Relaxed structures: P-6m2 NbN(10-11) on Fm-3m Au(111)

4 cells of NbN(10-11) on 6 of Au(111), with [1-210] along [10-1]; the film is strained by −1.4% and −1.7% in the plane and +0.8% along its normal. The learned potential PET-MAD placed the film on the substrate, for up to three pairs of terminations. DFT then relaxed up to 6 Å on each side of the interface, with the rest of the substrate held and the rest of the film rigid, and the same atoms of each slab alone.

The interface (30 Au, 28 N and 28 Nb atoms), relaxed in r2SCAN+rVV10:
86
Lattice="2.9074 0 0 0 15.107 0 0 0 38.4" pbc="T T F"
Au 0.002 1.676 7.318
Au 1.455 4.194 7.318
Au 0.002 6.712 7.318
Au 1.455 9.229 7.318
Au 0.002 11.747 7.318
Au 1.455 14.265 7.318
Au 1.454 2.514 9.745
Au 0 5.032 9.745
Au 1.454 7.55 9.745
Au 0 10.067 9.745
Au 1.454 12.585 9.745
Au 0 15.103 9.745
Au 1.454 0.839 12.117
Au 0 3.357 12.117
Au 1.454 5.875 12.117
Au 0 8.393 12.117
Au 1.454 10.911 12.117
Au 0 13.428 12.117
Au 1.385 4.218 14.435
Au 0.07 11.776 14.435
Au 2.768 1.682 14.486
Au 0.076 6.749 14.51
Au 1.596 9.238 14.487
Au 1.381 14.303 14.506
Au 0.746 2.885 16.87
Au 2.241 5.305 16.908
Au 0.676 10.435 16.868
Au 2.088 12.856 16.907
Au 2.194 0.427 17.078
Au 2.136 7.98 17.078
Nb 0.715 6.535 19.224
Nb 0.708 14.089 19.223
Nb 2.176 2.683 19.254
Nb 2.154 10.236 19.253
N 2.17 4.855 19.717
N 2.16 12.409 19.716
N 0.715 1.076 19.772
N 0.708 8.63 19.772
Nb 2.166 0.61 21.232
Nb 0.715 4.388 21.197
Nb 2.164 8.164 21.232
Nb 0.708 11.942 21.196
N 2.167 2.768 21.533
N 0.711 6.539 21.518
N 2.162 10.322 21.532
N 0.711 14.092 21.517
Nb 0.713 2.289 23.147
Nb 2.166 6.057 23.142
Nb 0.71 9.842 23.147
Nb 2.164 13.61 23.142
N 2.165 0.669 23.466
N 0.712 4.446 23.456
N 2.164 8.223 23.466
N 0.71 12 23.456
Nb 0.711 0.173 25.067
Nb 2.165 3.95 25.067
Nb 0.711 7.726 25.067
Nb 2.165 11.503 25.067
N 0.713 2.338 25.388
N 2.166 6.115 25.388
N 0.713 9.892 25.388
N 2.166 13.668 25.388
Nb 2.165 1.837 26.988
Nb 0.712 5.614 26.988
Nb 2.165 9.391 26.988
Nb 0.712 13.167 26.988
N 0.712 0.229 27.303
N 2.166 4.006 27.303
N 0.712 7.783 27.303
N 2.166 11.56 27.303
Nb 0.713 3.509 28.926
Nb 2.167 7.285 28.926
Nb 0.713 11.062 28.926
Nb 2.167 14.839 28.926
N 2.168 1.887 29.226
N 0.714 5.664 29.226
N 2.168 9.44 29.226
N 0.714 13.217 29.226
Nb 0.716 1.357 30.823
Nb 2.17 5.134 30.823
Nb 0.716 8.911 30.823
Nb 2.17 12.688 30.823
N 0.713 3.64 31.066
N 2.166 7.416 31.066
N 0.713 11.193 31.066
N 2.166 14.97 31.066

The strained slab of P-6m2 NbN(10-11) alone (28 N and 28 Nb atoms), relaxed in r2SCAN+rVV10:
56
Lattice="2.9074 0 0 0 15.107 0 0 0 25.6" pbc="T T F"
Nb 2.165 2.732 6.902
Nb 0.712 6.509 6.902
Nb 2.165 10.286 6.902
Nb 0.712 14.062 6.902
N 0.712 1.068 7.254
N 2.165 4.845 7.254
N 0.712 8.622 7.254
N 2.165 12.398 7.254
Nb 2.166 0.601 8.799
Nb 0.712 4.378 8.799
Nb 2.166 8.155 8.799
Nb 0.712 11.932 8.799
N 2.166 2.758 9.097
N 0.712 6.535 9.097
N 2.166 10.312 9.097
N 0.712 14.088 9.097
Nb 0.712 2.28 10.731
Nb 2.166 6.057 10.731
Nb 0.712 9.834 10.731
Nb 2.166 13.611 10.731
N 2.166 0.664 11.045
N 0.712 4.441 11.045
N 2.166 8.218 11.045
N 0.712 11.994 11.045
Nb 0.712 0.166 12.653
Nb 2.165 3.943 12.653
Nb 0.712 7.72 12.653
Nb 2.165 11.497 12.653
N 0.713 2.331 12.974
N 2.167 6.108 12.974
N 0.713 9.885 12.974
N 2.167 13.662 12.974
Nb 2.166 1.83 14.574
Nb 0.713 5.607 14.574
Nb 2.166 9.384 14.574
Nb 0.713 13.161 14.574
N 0.713 0.223 14.889
N 2.167 3.999 14.889
N 0.713 7.776 14.889
N 2.167 11.553 14.889
Nb 0.714 3.502 16.512
Nb 2.168 7.279 16.512
Nb 0.714 11.056 16.512
Nb 2.168 14.832 16.512
N 2.169 1.88 16.812
N 0.715 5.657 16.812
N 2.169 9.434 16.812
N 0.715 13.211 16.812
Nb 0.717 1.351 18.409
Nb 2.17 5.128 18.409
Nb 0.717 8.904 18.409
Nb 2.17 12.681 18.409
N 0.714 3.633 18.652
N 2.167 7.41 18.652
N 0.714 11.186 18.652
N 2.167 14.963 18.652
